Relaxed structures: Na5CuO2Te

In Na5CuO2Te, every Na atom was replaced by Li or K. Each began in the structure of Na5CuO2Te, and the atoms and the lattice relaxed within its symmetry.

Na5CuO2Te (P4/mmm), relaxed in r2SCAN (VASP):
{"group": "P4/mmm", "cell": {"a": 4.687, "c": 8.335}, "sites": [["Cu", "1b", 0, 0, 0.5], ["Na", "1a", 0, 0, 0], ["Na", "4i", 0, 0.5, 0.2587], ["O", "2g", 0, 0, 0.2853], ["Te", "1c", 0.5, 0.5, 0]]}

Li5CuO2Te (P4/mmm), relaxed in r2SCAN (VASP):
{"group": "P4/mmm", "cell": {"a": 4.034, "c": 7.996}, "sites": [["Cu", "1b", 0, 0, 0.5], ["Li", "1a", 0, 0, 0], ["Li", "4i", 0, 0.5, 0.2443], ["O", "2g", 0, 0, 0.2749], ["Te", "1c", 0.5, 0.5, 0]]}
